Relaxed structures: Cmcm DyCl3(001) on Fm-3m Li2S(111)

4 cells of DyCl3(001) on 6 of Li2S(111), with [3-10] along [10-1]; the film is strained by −1.7% and −5.0% in the plane and +2.9% along its normal. The learned potential PET-MAD placed the film on the substrate, for up to three pairs of terminations. DFT then relaxed up to 6 Å on each side of the interface, with the rest of the substrate held and the rest of the film rigid, and the same atoms of each slab alone.

The interface (60 Cl, 20 Dy, 72 Li and 36 S atoms), relaxed in r2SCAN+rVV10:
188
Lattice="-8.0042 0 0 2.001 -10.3977 0 0 0 56" pbc="T T F"
Li -6 -10.396 7.555
Li -1.997 -10.396 7.555
Li -3.998 -6.93 7.555
Li 0.004 -6.93 7.555
Li -6 -3.464 7.555
Li -1.997 -3.464 7.555
S -3.998 -9.241 8.215
S 0.004 -9.241 8.215
S -6 -5.775 8.215
S -1.997 -5.775 8.215
S -3.998 -2.309 8.215
S 0.004 -2.309 8.215
Li -5.999 -8.085 9.06
Li -1.997 -8.085 9.06
Li -3.998 -4.619 9.06
Li 0.004 -4.619 9.06
Li -5.999 -1.153 9.06
Li -1.997 -1.153 9.06
Li -4.001 -9.243 10.672
Li 0.001 -9.243 10.672
Li -6.002 -5.777 10.672
Li -2 -5.777 10.672
Li -4.001 -2.311 10.672
Li 0.001 -2.311 10.672
S -6.002 -8.087 11.499
S -2 -8.087 11.499
S -4.001 -4.621 11.499
S 0.001 -4.621 11.499
S -6.002 -1.155 11.499
S -2 -1.155 11.499
Li -4.002 -6.932 12.299
Li 0 -6.932 12.299
Li -6.003 -3.466 12.299
Li -2.001 -3.466 12.299
Li -4.002 0 12.299
Li 0 0 12.299
Li -6.003 -8.087 13.933
Li -2.001 -8.087 13.933
Li -4.002 -4.621 13.933
Li 0 -4.621 13.933
Li -6.003 -1.155 13.933
Li -2.001 -1.155 13.933
S -4.002 -6.932 14.75
S 0 -6.932 14.75
S -6.003 -3.466 14.75
S -2.001 -3.466 14.75
S -4.002 0 14.75
S 0 0 14.75
Li -4.002 -9.242 15.567
Li 0 -9.242 15.567
Li -6.003 -5.777 15.567
Li -2.001 -5.777 15.567
Li -4.002 -2.311 15.567
Li 0 -2.311 15.567
Li -4.002 -6.932 17.201
Li 0 -6.932 17.201
Li -6.003 -3.466 17.201
Li -2.001 -3.466 17.201
Li -4.002 0 17.201
Li 0 0 17.201
S -4.002 -9.242 18.018
S 0 -9.242 18.018
S -6.003 -5.777 18.018
S -2.001 -5.777 18.018
S -4.002 -2.311 18.018
S 0 -2.311 18.018
Li -6.003 -8.087 18.835
Li -2.001 -8.087 18.835
Li -4.002 -4.621 18.835
Li 0 -4.621 18.835
Li -6.003 -1.155 18.835
Li -2.001 -1.155 18.835
Li -4.002 -9.242 20.468
Li 0 -9.242 20.468
Li -6.003 -5.777 20.468
Li -2.001 -5.777 20.468
Li -4.002 -2.311 20.468
Li 0 -2.311 20.468
S -6.011 -8.088 21.29
S -1.997 -8.085 21.275
S -4.003 -4.616 21.275
S -0.004 -4.622 21.295
S -6.011 -1.153 21.281
S -1.998 -1.156 21.289
Li 1.999 -10.393 22.127
Li -4.005 -6.931 22.093
Li -0.003 -6.928 22.126
Li -6.006 -3.462 22.111
Li -2.006 -3.465 22.12
Li -4.007 -0.001 22.098
Li -6.011 -8.089 23.74
Li -2.006 -8.086 23.709
Li -4.012 -4.617 23.711
Li -0.007 -4.616 23.747
Li -2 -1.152 23.734
Li -6.019 -1.149 23.724
S -2.015 -10.395 24.532
S -4.004 -6.926 24.52
S 1.999 -10.39 24.625
S -0.015 -6.931 24.623
S -6.003 -3.46 24.565
S -2.022 -3.464 24.602
Li -5.989 -5.775 25.246
Li -2.033 -5.78 25.245
Li -4.017 -2.297 25.224
Li -0.023 -9.252 25.282
Li -3.983 -9.222 25.255
Li 0.003 -2.318 25.291
Cl -3.047 -8.531 27.683
Cl -5.493 -5.884 27.737
Cl 0.047 -3.282 27.747
Cl -2.502 -0.718 27.706
Cl -2.136 -5.335 29.133
Cl 0.351 -7.941 29.162
Cl -4.637 -2.743 29.168
Cl -7.15 -0.154 29.196
Dy -5.006 -7.919 29.377
Dy 0.511 -5.303 29.389
Dy -1.98 -2.697 29.37
Dy -4.492 -0.112 29.37
Cl -2.846 -8.345 30.941
Cl -5.347 -5.758 30.963
Cl 0.153 -3.155 30.973
Cl -2.349 -0.549 30.958
Cl -0.396 -6.176 32.048
Cl -2.895 -3.575 32.047
Cl -5.896 -8.773 32.051
Cl -5.394 -0.972 32.051
Dy -3.735 -9.203 33.656
Cl -1.109 -9.199 33.654
Dy -6.237 -6.604 33.656
Cl -3.611 -6.6 33.654
Cl -6.112 -4.001 33.654
Dy -0.734 -4.004 33.656
Dy -3.235 -1.405 33.656
Cl -0.609 -1.401 33.654
Cl -5.895 -8.773 35.244
Cl -0.392 -6.173 35.244
Cl -2.894 -3.574 35.244
Cl -5.395 -0.975 35.244
Cl -2.871 -8.376 36.421
Cl -5.372 -5.777 36.421
Cl 0.131 -3.177 36.421
Cl -2.371 -0.578 36.421
Dy -5.031 -7.944 38.009
Cl 0.349 -7.949 38.012
Cl -2.152 -5.349 38.012
Dy 0.472 -5.345 38.009
Cl -4.653 -2.75 38.012
Dy -2.029 -2.745 38.009
Cl -7.155 -0.15 38.012
Dy -4.53 -0.146 38.009
Cl -2.87 -8.376 39.596
Cl -5.371 -5.776 39.596
Cl 0.132 -3.177 39.596
Cl -2.369 -0.577 39.596
Cl -5.893 -8.771 40.778
Cl -0.39 -6.172 40.778
Cl -2.891 -3.572 40.778
Cl -5.393 -0.973 40.778
Dy -3.735 -9.203 42.367
Cl -1.109 -9.199 42.365
Dy -6.237 -6.604 42.367
Cl -3.611 -6.6 42.365
Cl -6.112 -4.001 42.365
Dy -0.734 -4.004 42.367
Dy -3.235 -1.405 42.367
Cl -0.609 -1.401 42.365
Cl -5.89 -8.764 43.968
Cl -0.387 -6.165 43.968
Cl -2.888 -3.566 43.968
Cl -5.39 -0.966 43.968
Cl -2.843 -8.34 45.132
Cl -5.344 -5.74 45.132
Cl 0.159 -3.141 45.132
Cl -2.342 -0.542 45.132
Dy -4.992 -7.898 46.708
Dy 0.51 -5.299 46.708
Dy -1.991 -2.7 46.708
Dy -4.492 -0.1 46.708
Cl 0.358 -7.936 46.87
Cl -2.144 -5.337 46.87
Cl -4.645 -2.738 46.87
Cl -7.146 -0.138 46.87
Cl -3.05 -8.538 48.423
Cl -5.551 -5.939 48.423
Cl -0.048 -3.34 48.423
Cl -2.55 -0.74 48.423

The strained slab of Cmcm DyCl3(001) alone (60 Cl and 20 Dy atoms), relaxed in r2SCAN+rVV10:
80
Lattice="-8.0042 0 0 2.001 -10.3977 0 0 0 34.56" pbc="T T F"
Cl -3.083 -8.551 6.906
Cl -5.584 -5.952 6.906
Cl -0.081 -3.352 6.906
Cl -2.583 -0.753 6.906
Cl 0.323 -7.947 8.457
Cl -2.179 -5.348 8.457
Cl -4.68 -2.749 8.457
Cl -7.181 -0.149 8.457
Dy -5.021 -7.905 8.612
Dy 0.482 -5.306 8.612
Dy -2.019 -2.706 8.612
Dy -4.521 -0.107 8.612
Cl -2.876 -8.352 10.193
Cl -5.377 -5.753 10.193
Cl 0.126 -3.153 10.193
Cl -2.376 -0.554 10.193
Cl -5.921 -8.772 11.323
Cl -0.418 -6.173 11.323
Cl -2.919 -3.573 11.323
Cl -5.421 -0.974 11.323
Dy -3.771 -9.212 12.929
Cl -1.145 -9.208 12.927
Dy -6.272 -6.612 12.929
Cl -3.646 -6.609 12.927
Cl -6.147 -4.009 12.927
Dy -0.769 -4.013 12.929
Dy -3.27 -1.413 12.929
Cl -0.644 -1.41 12.927
Cl -5.93 -8.782 14.516
Cl -0.428 -6.182 14.516
Cl -2.929 -3.583 14.516
Cl -5.43 -0.983 14.516
Cl -2.906 -8.385 15.693
Cl -5.407 -5.785 15.693
Cl 0.095 -3.186 15.693
Cl -2.406 -0.587 15.693
Dy -5.066 -7.953 17.282
Cl 0.314 -7.957 17.284
Cl -2.187 -5.358 17.284
Dy 0.437 -5.354 17.282
Cl -4.689 -2.759 17.284
Dy -2.064 -2.754 17.282
Cl -7.19 -0.159 17.284
Dy -4.566 -0.155 17.282
Cl -2.905 -8.384 18.868
Cl -5.406 -5.785 18.868
Cl 0.097 -3.186 18.868
Cl -2.405 -0.586 18.868
Cl -5.928 -8.78 20.05
Cl -0.425 -6.181 20.05
Cl -2.927 -3.581 20.05
Cl -5.428 -0.982 20.05
Dy -3.771 -9.212 21.64
Cl -1.145 -9.208 21.638
Dy -6.272 -6.612 21.64
Cl -3.646 -6.609 21.638
Cl -6.147 -4.009 21.638
Dy -0.769 -4.013 21.64
Dy -3.27 -1.413 21.64
Cl -0.644 -1.41 21.638
Cl -5.925 -8.773 23.241
Cl -0.422 -6.174 23.241
Cl -2.924 -3.574 23.241
Cl -5.425 -0.975 23.241
Cl -2.878 -8.349 24.404
Cl -5.379 -5.749 24.404
Cl 0.124 -3.15 24.404
Cl -2.378 -0.55 24.404
Dy -5.028 -7.907 25.98
Dy 0.475 -5.308 25.98
Dy -2.026 -2.708 25.98
Dy -4.527 -0.109 25.98
Cl 0.322 -7.945 26.143
Cl -2.179 -5.346 26.143
Cl -4.68 -2.747 26.143
Cl -7.181 -0.147 26.143
Cl -3.085 -8.547 27.696
Cl -5.586 -5.948 27.696
Cl -0.083 -3.348 27.696
Cl -2.585 -0.749 27.696
